Relaxed point defects in ScMgNaGe2Se6 (P312)

Each is one defect in a periodic cell, named by the atoms that it adds and removes. Nearby atoms may have rearranged, and its site needn't be the most stable one. Unless it was free, the lattice is the bulk crystal's, which may come from another functional.

Se in place of one Ge atom (Ge9Mg5Na5Sc5Se31, charge +1, atomic moments summing to 0.7 μB), relaxed in r2SCAN+rVV10:
55
Lattice="-3.305 -5.7244 7.3672 -9.915 5.7244 0 0 -11.4488 -7.3672" pbc="T T T"
Se -1.221 -9.248 -5.368
Se -4.521 -7.644 -5.44
Se -7.431 -5.781 -5.382
Se -9.918 -5.722 -5.155
Ge -3.316 -5.699 -4.84
Mg -3.36 -9.508 -3.664
Mg -6.544 -3.777 -3.671
Sc -6.561 -7.671 -3.64
Sc -9.909 -1.822 -3.646
Ge -9.92 -5.711 -2.66
Ge -6.62 -11.452 -2.49
Ge -3.303 -5.71 -2.472
Se -2.261 -11.474 -2.087
Se -8.776 -7.656 -2.087
Se -8.813 -3.751 -2.079
Se -5.429 -13.408 -1.908
Se -8.91 -11.494 -1.921
Se -12.122 -9.447 -1.928
Se -5.516 -9.445 -1.893
Se -2.12 -7.671 -1.929
Se -5.594 -5.767 -1.922
Se -2.188 -3.707 -1.937
Se -5.406 -1.966 -1.922
Se -8.881 -0.05 -1.91
Na -3.262 -9.552 0.001
Na -9.903 -9.473 -0.01
Na -6.634 -3.819 0.009
Na -9.889 1.892 0.002
Na -3.343 1.889 -0.001
Se -4.333 -11.503 1.942
Se -7.7 -9.41 1.944
Se -4.378 -3.725 1.926
Se -10.92 -0.07 1.943
Se -11.103 -7.678 1.97
Se -4.49 -7.703 1.956
Se -7.615 -5.773 1.962
Se -11.021 -3.714 1.972
Se -1.281 -2.106 1.979
Se -7.791 -1.972 1.971
Se -4.318 -0.047 1.974
Se -7.71 2.01 1.973
Ge -9.909 -5.721 2.519
Ge -3.296 -5.748 2.507
Ge -6.611 -0.005 2.513
Mg -3.294 -9.526 3.708
Sc -6.595 -7.619 3.7
Mg -6.618 -3.819 3.699
Sc -9.912 -1.915 3.704
Sc -3.381 -1.948 3.712
Mg -9.923 1.833 3.693
Ge -9.894 -5.728 4.879
Ge -3.299 -5.73 4.87
Se -5.593 -5.763 5.424
Se -8.809 -3.711 5.431
Se -12.023 -1.96 5.442

Se in place of one Ge atom (Ge9Mg5Na5Sc5Se31, charge -1, atomic moments summing to 0.7 μB), relaxed in r2SCAN+rVV10:
55
Lattice="-3.305 -5.7244 7.3672 -9.915 5.7244 0 0 -11.4488 -7.3672" pbc="T T T"
Se -4.438 -7.652 -5.418
Se -1.221 -9.079 -5.347
Se -10.346 -5.752 -5.349
Se -7.419 -5.72 -5.344
Ge -3.287 -5.687 -4.824
Sc -6.603 -7.534 -3.778
Mg -3.307 -9.454 -3.674
Mg -6.586 -3.839 -3.715
Sc -9.919 -1.83 -3.682
Ge -9.98 -5.739 -2.935
Ge -6.542 -11.433 -2.516
Ge -3.305 -5.702 -2.454
Se -8.79 -7.617 -2.155
Se -8.867 -3.805 -2.176
Se -2.272 -11.47 -2.11
Se -5.395 -13.415 -1.947
Se -8.842 -11.516 -1.928
Se -5.499 -9.406 -1.946
Se -2.09 -7.63 -1.871
Se -5.586 -5.765 -1.891
Se -2.2 -3.691 -1.892
Se -5.449 -1.99 -1.927
Se -8.884 -0.04 -1.894
Se -12.12 -9.461 -1.835
Na -6.581 -15.212 0.025
Na -9.856 -9.549 0.025
Na -3.281 -9.523 -0.013
Na -6.744 -3.838 -0.025
Na -9.879 1.845 0.031
Se -11.099 -7.667 1.934
Se -4.251 -0.056 1.932
Se -7.67 1.988 1.929
Se -4.29 -11.357 2.01
Se -7.657 -9.382 1.976
Se -4.489 -7.686 2.017
Se -7.622 -5.768 2.003
Se -4.507 -3.773 1.971
Se -11.005 -3.709 1.987
Se -7.782 -1.958 1.987
Se -10.941 -0.153 1.972
Se -1.24 -2.437 2.101
Ge -9.923 -5.735 2.523
Ge -6.548 0.002 2.487
Ge -3.314 -5.722 2.556
Mg -3.304 -9.495 3.75
Sc -6.604 -7.624 3.741
Mg -6.608 -3.822 3.726
Sc -3.288 -1.972 3.653
Sc -9.902 -1.923 3.721
Mg -9.849 1.789 3.754
Ge -9.91 -5.733 4.884
Ge -3.293 -5.713 4.924
Se -8.795 -3.73 5.448
Se -5.595 -5.771 5.478
Se -12.016 -1.961 5.463

Se in place of one Ge atom (Ge9Mg5Na5Sc5Se31, charge -5, atomic moments summing to 0.7 μB), loosely relaxed in r2SCAN+rVV10:
55
Lattice="-3.305 -5.7244 7.3672 -9.915 5.7244 0 0 -11.4488 -7.3672" pbc="T T T"
Se -1.234 -12.031 -5.527
Se -4.485 -7.661 -5.294
Se -1.149 -9.214 -5.119
Se -7.688 -5.676 -5.049
Ge -3.325 -5.704 -4.712
Mg -3.287 -9.495 -3.585
Sc -6.694 -7.519 -3.588
Mg -6.623 -3.804 -3.56
Mg -9.825 -9.672 -3.527
Sc -9.917 -1.922 -3.54
Ge -9.854 -5.594 -3.339
Ge -6.528 -11.442 -2.411
Ge -3.297 -5.676 -2.334
Se -2.224 -11.41 -2.111
Se -12.125 -9.475 -2.07
Se -8.871 -7.623 -2.121
Se -8.782 -3.694 -1.961
Se -5.303 -13.365 -1.888
Se -5.501 -9.391 -1.865
Se -2.168 -3.661 -1.862
Se -5.369 -1.948 -1.925
Se -8.823 0.025 -1.936
Se -8.818 -11.54 -1.779
Se -5.584 -5.735 -1.753
Se -2.097 -7.605 -1.733
Na -9.556 1.918 -0.093
Na -3.295 -9.691 0.013
Na -6.668 -3.677 0.047
Na -6.329 -15.251 0.089
Na -10.088 -9.626 0.079
Ge -3.289 -5.619 1.589
Se -1.301 -2.948 1.85
Se -7.617 -5.75 1.934
Se -4.357 0.066 1.927
Se -4.544 -7.836 2.029
Se -11.12 -7.667 2.01
Se -10.982 -3.71 1.969
Se -7.677 2.051 2.049
Se -4.319 -11.409 2.128
Se -7.786 -9.455 2.062
Se -4.692 -3.531 2.123
Se -7.761 -1.965 2.091
Se -10.625 -0.199 2.084
Ge -9.895 -5.726 2.499
Ge -6.599 0.032 2.581
Sc -3.087 -1.82 3.478
Mg -3.287 -9.471 3.717
Sc -6.526 -7.591 3.658
Mg -6.593 -3.765 3.811
Sc -9.898 -1.902 3.78
Ge -3.267 -5.626 4.187
Ge -9.837 -5.71 4.869
Se -5.5 -5.735 5.244
Se -12.082 -1.858 5.254
Se -8.729 -3.741 5.528

One interstitial Na atom (Ge20Mg10Na11Sc10Se60, charge +1), relaxed in r2SCAN+rVV10:
111
Lattice="9.915 -5.7244 -7.3672 6.61 11.4488 -7.3672 13.22 0 7.3672" pbc="T T T"
Se 15.323 3.771 -12.797
Se 18.812 5.676 -12.772
Ge 16.514 5.727 -12.23
Mg 16.505 1.952 -11.079
Sc 13.208 3.827 -11.055
Mg 13.216 7.63 -11.053
Sc 19.825 3.819 -11.048
Ge 13.211 0.026 -9.877
Ge 16.509 5.732 -9.869
Ge 23.128 5.716 -9.858
Se 14.333 2.017 -9.316
Se 11.104 3.761 -9.319
Se 17.708 3.771 -9.329
Se 14.219 5.673 -9.316
Se 20.833 5.68 -9.314
Se 11.023 7.739 -9.319
Se 17.612 7.745 -9.31
Na 16.528 -1.904 -7.362
Na 9.928 1.905 -7.38
Na 23.132 1.911 -7.357
Na 16.523 1.994 -7.357
Na 13.22 7.631 -7.365
Na 19.816 7.628 -7.356
Se 8.811 -3.706 -5.419
Se 15.389 -3.722 -5.366
Se 12.035 -1.97 -5.423
Se 18.664 -1.987 -5.362
Se 22.118 -0.05 -5.418
Se 8.908 -0.039 -5.422
Se 15.528 -0.013 -5.365
Se 12.134 2.019 -5.433
Se 18.715 2.02 -5.411
Se 25.333 2.016 -5.421
Se 8.742 3.759 -5.433
Se 15.34 3.773 -5.394
Se 21.94 3.759 -5.409
Se 5.591 5.695 -5.433
Se 12.21 5.675 -5.415
Se 18.818 5.674 -5.412
Se 25.424 5.676 -5.421
Se 8.806 7.74 -5.417
Se 15.414 7.742 -5.41
Se 22.026 7.734 -5.422
Se 12.027 9.488 -5.419
Ge 6.613 -0.009 -4.875
Ge 13.201 -0.002 -4.863
Ge 19.834 0.026 -4.854
Ge 9.916 5.731 -4.873
Ge 23.13 5.723 -4.863
Ge 16.528 5.739 -4.85
Sc 6.606 3.818 -3.772
Mg 13.178 -3.821 -3.657
Sc 9.905 -1.909 -3.69
Mg 9.956 1.909 -3.715
Mg 23.134 1.913 -3.682
Sc 13.227 3.827 -3.676
Sc 19.831 3.83 -3.672
Mg 13.222 7.635 -3.679
Mg 19.832 7.631 -3.679
Sc 16.526 9.533 -3.676
Sc 16.525 -1.91 -3.594
Mg 16.546 1.954 -3.648
Ge 6.593 -0.017 -2.512
Ge 13.223 0.006 -2.5
Ge 19.838 0.003 -2.492
Ge 9.936 5.724 -2.51
Ge 16.524 5.733 -2.489
Ge 23.135 5.727 -2.502
Se 4.307 -0.045 -1.956
Se 10.927 -0.047 -1.966
Se 7.746 2.006 -2.001
Se 4.472 3.74 -1.999
Se 7.609 5.708 -2
Se 17.64 -3.728 -1.934
Se 7.799 -1.957 -1.946
Se 14.391 -1.967 -1.935
Se 21.018 -1.965 -1.946
Se 24.146 -0.054 -1.949
Se 17.541 -0.034 -1.935
Se 14.324 2.014 -1.944
Se 20.934 2.017 -1.941
Se 11.099 3.754 -1.949
Se 17.721 3.774 -1.927
Se 14.226 5.678 -1.942
Se 20.843 5.675 -1.942
Se 11.015 7.738 -1.943
Se 17.629 7.743 -1.939
Se 14.408 9.485 -1.941
Se 21.028 9.485 -1.948
Na 19.84 -3.818 0.011
Na 3.242 1.862 -0.004
Na 9.98 1.874 0.003
Na 16.511 1.914 0.007
Na 19.836 7.641 -0.007
Se 18.638 -1.964 1.942
Se 15.512 -0.065 1.935
Se 18.716 1.998 1.934
Se 12.021 -1.968 1.952
Se 8.911 -0.04 1.952
Se 12.12 2.004 1.964
Se 15.334 3.76 1.951
Ge 6.625 -0.021 2.513
Ge 13.221 -0.016 2.502
Ge 16.515 5.728 2.494
Sc 16.518 -1.923 3.677
Mg 9.944 1.872 3.714
Mg 16.5 1.872 3.653
Sc 13.216 3.813 3.684
Ge 13.218 -0.012 4.863
Se 10.926 -0.062 5.431
Se 14.322 2.005 5.403

Mg in place of one Sc atom (Ge20Mg11Na10Sc9Se60, charge -1), relaxed in r2SCAN+rVV10:
110
Lattice="9.915 -5.7244 -7.3672 6.61 11.4488 -7.3672 13.22 0 7.3672" pbc="T T T"
Se 15.341 3.753 -12.763
Se 18.805 5.672 -12.781
Ge 16.498 5.757 -12.231
Mg 16.531 1.916 -11.052
Sc 19.817 3.828 -11.055
Mg 13.278 7.663 -11.054
Sc 13.234 3.83 -11.05
Ge 13.223 -0.001 -9.871
Ge 23.133 5.721 -9.87
Ge 16.557 5.757 -9.867
Se 14.326 2.009 -9.315
Se 11.101 3.759 -9.322
Se 17.714 3.751 -9.335
Se 14.248 5.669 -9.324
Se 20.843 5.674 -9.322
Se 11.024 7.734 -9.325
Se 17.648 7.744 -9.296
Na 9.93 1.903 -7.353
Na 16.527 1.905 -7.369
Na 13.229 7.63 -7.382
Na 19.829 7.632 -7.381
Se 8.799 -3.706 -5.441
Se 15.419 -3.717 -5.411
Se 12.037 -1.985 -5.439
Se 18.645 -1.969 -5.412
Se 8.926 -0.04 -5.44
Se 15.528 -0.044 -5.394
Se 22.127 -0.046 -5.417
Se 12.134 1.995 -5.41
Se 18.723 2.009 -5.408
Se 25.336 2.013 -5.415
Se 8.734 3.759 -5.413
Se 15.341 3.76 -5.417
Se 21.946 3.756 -5.413
Se 5.605 5.677 -5.411
Se 12.217 5.68 -5.414
Se 18.824 5.679 -5.408
Se 25.432 5.677 -5.417
Se 8.816 7.734 -5.42
Se 15.417 7.733 -5.412
Se 22.025 7.73 -5.416
Se 12.038 9.479 -5.41
Ge 6.66 0.008 -4.87
Ge 13.213 -0.049 -4.865
Ge 19.831 -0.004 -4.862
Ge 9.918 5.721 -4.865
Ge 16.525 5.722 -4.863
Ge 23.141 5.721 -4.866
Mg 13.173 -3.789 -3.682
Mg 9.919 -1.91 -3.685
Sc 16.508 -1.91 -3.678
Mg 9.919 1.849 -3.683
Mg 16.517 1.902 -3.68
Mg 23.145 1.909 -3.686
Sc 6.62 3.795 -3.683
Sc 13.211 3.796 -3.684
Sc 19.83 3.816 -3.68
Mg 13.22 7.63 -3.681
Mg 19.836 7.636 -3.682
Sc 16.525 9.538 -3.685
Ge 6.624 -0.047 -2.506
Ge 13.177 0.007 -2.5
Ge 19.829 -0.002 -2.5
Ge 9.921 5.724 -2.504
Ge 16.522 5.724 -2.502
Ge 23.137 5.728 -2.505
Se 17.639 -3.718 -1.951
Se 21.022 -1.965 -1.955
Se 14.41 -1.947 -1.951
Se 4.308 -0.045 -1.975
Se 24.144 -0.048 -1.959
Se 7.703 1.993 -1.955
Se 14.335 2.011 -1.967
Se 20.944 2.009 -1.956
Se 4.496 3.763 -1.952
Se 11.104 3.761 -1.951
Se 17.714 3.759 -1.952
Se 7.622 5.677 -1.959
Se 14.228 5.674 -1.952
Se 20.839 5.677 -1.952
Se 11.025 7.739 -1.954
Se 14.415 9.483 -1.951
Se 21.023 9.481 -1.957
Se 7.804 -1.982 -1.932
Se 17.537 -0.05 -1.944
Se 10.91 -0.043 -1.93
Se 17.635 7.734 -1.949
Na 19.837 -3.816 0.008
Na 3.305 1.9 -0.002
Na 9.913 1.902 -0.01
Na 16.528 1.91 0.005
Na 13.222 7.633 -0.004
Na 19.833 7.639 0.01
Se 15.514 -0.048 1.943
Se 12.034 -1.969 1.954
Se 18.65 -1.947 1.951
Se 8.91 -0.047 1.957
Se 12.115 2.012 1.954
Se 18.72 2.013 1.965
Se 15.337 3.761 1.952
Ge 6.611 0 2.503
Ge 13.222 -0.002 2.5
Ge 16.53 5.726 2.502
Sc 16.546 -1.905 3.675
Mg 9.917 1.908 3.684
Mg 16.54 1.904 3.679
Sc 13.222 3.815 3.683
Ge 13.224 -0.004 4.861
Se 10.927 -0.051 5.412
Se 14.331 2.01 5.405

One Na vacancy (Ge20Mg10Na9Sc10Se60, charge -1), relaxed in r2SCAN+rVV10:
109
Lattice="9.915 -5.7244 -7.3672 6.61 11.4488 -7.3672 13.22 0 7.3672" pbc="T T T"
Se 18.828 5.686 -12.862
Se 15.34 3.758 -12.78
Ge 16.564 5.718 -12.256
Sc 13.229 3.811 -11.05
Mg 13.234 7.639 -11.05
Ge 16.536 5.725 -9.896
Ge 23.133 5.736 -9.897
Ge 13.243 -0.03 -9.847
Se 20.835 5.693 -9.356
Se 17.652 7.734 -9.352
Se 14.33 2.008 -9.321
Se 11.103 3.759 -9.319
Se 17.722 3.759 -9.329
Se 14.241 5.675 -9.33
Se 11.03 7.734 -9.305
Na 9.913 1.911 -7.357
Na 16.529 1.91 -7.371
Na 13.239 7.635 -7.377
Na 19.841 7.637 -7.377
Se 15.411 -3.712 -5.491
Se 12.034 -1.972 -5.491
Se 8.807 -3.726 -5.421
Se 18.648 -1.968 -5.43
Se 22.14 -0.06 -5.397
Se 8.897 -0.044 -5.422
Se 15.508 -0.037 -5.423
Se 12.111 2.011 -5.413
Se 18.731 2.005 -5.412
Se 25.336 2.002 -5.407
Se 8.709 3.758 -5.399
Se 15.341 3.76 -5.418
Se 21.952 3.764 -5.406
Se 5.606 5.673 -5.407
Se 12.206 5.68 -5.416
Se 18.827 5.683 -5.41
Se 25.43 5.677 -5.411
Se 8.807 7.733 -5.43
Se 15.424 7.737 -5.414
Se 22.035 7.754 -5.398
Se 12.047 9.488 -5.422
Ge 13.197 -0.029 -4.891
Ge 19.842 -0.012 -4.865
Ge 9.905 5.72 -4.867
Ge 16.529 5.724 -4.866
Ge 23.135 5.738 -4.861
Ge 6.607 -0.002 -4.842
Mg 13.22 -3.815 -3.803
Sc 9.947 -1.913 -3.729
Sc 16.5 -1.939 -3.732
Mg 9.907 1.904 -3.685
Mg 16.522 1.896 -3.691
Mg 23.144 1.897 -3.678
Sc 13.214 3.809 -3.69
Sc 19.831 3.813 -3.681
Mg 6.615 7.633 -3.685
Mg 13.215 7.645 -3.691
Mg 19.841 7.647 -3.678
Sc 9.898 9.58 -3.733
Sc 16.526 9.554 -3.684
Sc 6.571 3.809 -3.639
Ge 6.587 -0.014 -2.481
Ge 13.214 -0.009 -2.53
Ge 19.819 -0.01 -2.503
Ge 9.914 5.74 -2.506
Ge 16.525 5.725 -2.504
Ge 23.141 5.729 -2.499
Se 17.631 -3.704 -1.962
Se 7.82 -1.967 -1.969
Se 14.401 -1.977 -1.988
Se 10.92 -0.052 -1.964
Se 17.52 -0.059 -1.97
Se 7.722 2 -1.952
Se 14.325 2.002 -1.965
Se 20.932 2.004 -1.953
Se 11.104 3.77 -1.957
Se 17.71 3.756 -1.956
Se 14.228 5.678 -1.963
Se 20.841 5.677 -1.953
Se 17.631 7.736 -1.952
Se 11.018 7.756 -1.971
Se 14.403 9.492 -1.963
Se 21.015 -1.965 -1.94
Se 4.319 -0.045 -1.879
Se 24.152 -0.039 -1.946
Se 4.492 3.752 -1.876
Se 7.622 5.682 -1.944
Se 21.007 9.488 -1.944
Na 19.824 -3.815 0.006
Na 9.925 1.903 -0.009
Na 16.522 1.902 0.009
Na 13.215 7.631 0
Na 19.825 7.632 0.003
Se 12.043 -1.959 1.962
Se 18.635 -1.968 1.964
Se 8.91 -0.043 1.951
Se 15.521 -0.032 1.988
Se 12.116 2.02 1.962
Se 18.705 2.007 1.986
Se 15.349 3.745 1.987
Ge 6.601 0.034 2.477
Ge 13.224 0.01 2.531
Ge 16.532 5.716 2.527
Sc 16.541 -1.87 3.732
Mg 9.917 1.911 3.684
Sc 13.247 3.783 3.733
Mg 16.531 1.908 3.804
Ge 13.232 0.035 4.891
Se 10.923 -0.046 5.416
Se 14.337 2.011 5.494

Na in place of one Mg atom (Ge20Mg9Na11Sc10Se60, charge -1), relaxed in r2SCAN+rVV10:
110
Lattice="9.915 -5.7244 -7.3672 6.61 11.4488 -7.3672 13.22 0 7.3672" pbc="T T T"
Se 18.769 5.526 -12.907
Se 15.307 3.751 -12.757
Ge 16.54 5.709 -12.237
Sc 19.829 3.847 -11.053
Mg 13.236 7.638 -11.053
Mg 16.532 1.92 -11.05
Sc 13.21 3.812 -11.05
Ge 13.222 -0.005 -9.863
Ge 16.518 5.75 -9.868
Ge 23.116 5.709 -9.864
Se 14.323 2.007 -9.31
Se 11.091 3.755 -9.315
Se 17.71 3.773 -9.32
Se 14.206 5.661 -9.345
Se 11.021 7.735 -9.324
Se 20.883 5.53 -9.201
Se 17.48 7.771 -9.2
Na 9.926 1.899 -7.351
Na 16.533 1.906 -7.368
Na 23.128 1.924 -7.383
Na 13.226 7.638 -7.375
Na 19.832 7.626 -7.437
Na 13.226 -3.816 -7.296
Se 15.567 -3.671 -5.534
Se 11.931 -1.846 -5.537
Se 8.817 -3.718 -5.421
Se 18.65 -1.948 -5.415
Se 8.886 -0.055 -5.421
Se 15.509 -0.047 -5.416
Se 22.141 -0.04 -5.415
Se 12.123 2.042 -5.397
Se 18.732 2.013 -5.409
Se 25.32 2.004 -5.418
Se 8.722 3.743 -5.413
Se 15.341 3.763 -5.424
Se 21.949 3.76 -5.41
Se 5.597 5.679 -5.411
Se 12.208 5.694 -5.416
Se 18.826 5.685 -5.424
Se 25.426 5.679 -5.422
Se 8.82 7.721 -5.415
Se 15.417 7.734 -5.417
Se 22.025 7.74 -5.426
Se 12.038 9.505 -5.419
Ge 6.604 0.014 -4.86
Ge 13.202 -0.003 -4.868
Ge 19.845 -0.001 -4.863
Ge 9.909 5.711 -4.864
Ge 16.529 5.725 -4.874
Ge 23.133 5.732 -4.87
Na 13.219 -3.814 -3.684
Mg 19.819 -3.812 -3.681
Sc 9.942 -1.923 -3.687
Sc 16.498 -1.921 -3.68
Mg 9.922 1.891 -3.686
Mg 16.522 1.901 -3.686
Mg 23.136 1.909 -3.683
Sc 6.607 3.815 -3.68
Sc 13.218 3.829 -3.685
Sc 19.828 3.822 -3.686
Mg 19.837 7.634 -3.695
Mg 13.211 7.654 -3.684
Sc 16.536 9.537 -3.686
Ge 6.591 0.001 -2.501
Ge 13.24 -0.005 -2.499
Ge 19.838 0.017 -2.504
Ge 9.919 5.712 -2.505
Ge 16.527 5.731 -2.512
Ge 23.133 5.724 -2.507
Se 21.022 -1.957 -1.955
Se 7.793 -1.944 -1.952
Se 10.933 -0.055 -1.95
Se 17.555 -0.047 -1.952
Se 24.143 -0.046 -1.954
Se 7.715 2.01 -1.961
Se 14.323 2.04 -1.978
Se 20.952 2.026 -1.95
Se 17.715 3.764 -1.956
Se 7.617 5.675 -1.96
Se 14.232 5.697 -1.957
Se 20.837 5.686 -1.955
Se 11.005 7.723 -1.95
Se 17.653 7.729 -1.953
Se 14.44 9.481 -1.972
Se 21.013 9.481 -1.962
Se 17.622 -3.723 -1.948
Se 4.295 -0.04 -1.946
Se 11.101 3.747 -1.947
Se 4.491 3.754 -1.94
Se 14.514 -1.844 -1.828
Na 19.83 -3.811 -0.003
Na 9.906 1.895 0.007
Na 16.516 1.903 -0.014
Na 19.836 7.647 0.018
Se 12.049 -1.974 1.942
Se 18.64 -1.959 1.958
Se 8.927 -0.062 1.977
Se 15.517 -0.039 1.96
Se 12.115 2.012 1.955
Se 18.703 2.02 1.957
Se 15.339 3.757 1.956
Ge 6.615 0.031 2.501
Ge 13.22 -0.004 2.504
Ge 16.522 5.724 2.508
Sc 16.524 -1.906 3.682
Mg 16.522 1.91 3.695
Sc 13.221 3.814 3.687
Ge 13.223 0.008 4.866
Se 10.931 -0.046 5.42
Se 14.331 2.017 5.425
